Relaxed point defects in GaAlSbAs (R3m)

Each is one defect in a periodic cell, named by the atoms that it adds and removes. Nearby atoms may have rearranged, and its site needn't be the most stable one. Unless it was free, the lattice is the bulk crystal's, which may come from another functional.

Ga in place of one As atom (Al25As24Ga26Sb25, charge -2), relaxed in r2SCAN+rVV10:
100
Lattice="-10.4446 -6.0302 6.8295 0 12.0604 6.8295 -10.4446 6.0302 -6.8295" pbc="T T T"
Al -12.505 4.841 -3.619
Al -8.383 4.842 -3.62
Al -10.444 8.407 -3.615
Sb -14.608 3.627 -2.654
Sb -10.442 3.586 -2.645
Sb -6.282 3.631 -2.644
Sb -8.332 7.249 -2.627
Sb -12.558 7.251 -2.635
Sb -10.442 10.834 -2.643
Ga -12.547 0.025 0.007
Ga -8.335 0.024 0.012
Ga -14.599 3.627 -0.006
Ga -6.28 3.628 0.005
Ga -2.094 3.615 -0.002
Ga -10.437 3.727 0.025
Ga -16.706 7.21 0.005
Ga -12.451 7.173 0.041
Ga -8.438 7.166 0.049
Ga -4.173 7.214 0.008
Ga -10.442 10.823 0.004
Ga -6.298 10.849 0.019
Ga -14.586 10.852 0.018
Ga -12.529 14.462 -0.003
Ga -8.356 14.461 -0.003
As -16.697 2.416 0.731
As -12.517 2.414 0.734
As -8.36 2.41 0.736
As -4.188 2.415 0.737
As -14.632 6.04 0.736
As -6.249 6.043 0.74
As -12.537 9.636 0.74
As -8.349 9.63 0.742
As -10.442 13.244 0.731
Ga -10.446 6.033 0.814
Al -14.636 -1.196 3.204
Al -10.444 -1.176 3.22
Al -6.257 -1.199 3.207
Al -16.722 2.407 3.18
Al -12.539 2.431 3.185
Al -8.346 2.433 3.184
Al -4.172 2.41 3.184
Al -18.798 6.014 3.208
Al -14.616 6.014 3.188
Al -10.441 6.041 3.228
Al -6.269 6.017 3.188
Al -2.087 6.016 3.211
Al -16.684 9.634 3.216
Al -12.51 9.647 3.188
Al -8.37 9.647 3.19
Al -4.194 9.64 3.22
Al -14.611 13.271 3.207
Al -10.443 13.267 3.178
Al -6.278 13.276 3.208
Sb -12.537 -2.399 4.185
Sb -8.356 -2.403 4.187
Sb -14.622 1.218 4.188
Sb -10.441 1.235 4.191
Sb -6.27 1.217 4.188
Sb -16.706 4.816 4.196
Sb -12.528 4.83 4.215
Sb -8.352 4.829 4.217
Sb -4.183 4.82 4.197
Sb -18.79 8.435 4.184
Sb -14.596 8.431 4.191
Sb -10.439 8.448 4.231
Sb -6.281 8.432 4.191
Sb -2.09 8.438 4.184
Sb -16.703 12.056 4.186
Sb -12.526 12.055 4.189
Sb -8.361 12.056 4.192
Sb -4.184 12.063 4.185
Ga -8.361 -2.422 6.83
Ga -10.439 1.215 6.829
Ga -12.563 4.805 6.834
Ga -8.315 4.807 6.833
Ga -14.612 8.436 6.831
Ga -6.264 8.437 6.829
Ga -10.436 8.486 6.845
Ga -0.01 12.05 6.828
Ga -16.718 12.053 6.828
Ga -4.18 12.058 6.826
As -10.451 -3.627 7.588
As -12.516 0.002 7.588
As -8.366 -0.003 7.583
As -14.646 3.603 7.605
As -10.439 3.63 7.591
As -6.234 3.601 7.6
As -16.702 7.237 7.584
As -12.518 7.232 7.593
As -8.355 7.233 7.593
As -4.18 7.239 7.583
As -18.808 10.846 7.583
As -14.624 10.845 7.579
As -6.262 10.843 7.583
As -2.095 10.845 7.585
As -10.442 10.893 7.606
Al -10.439 3.615 10.04
Al -12.535 7.243 10.04
Al -8.348 7.24 10.04
Sb -10.443 6.033 11.017
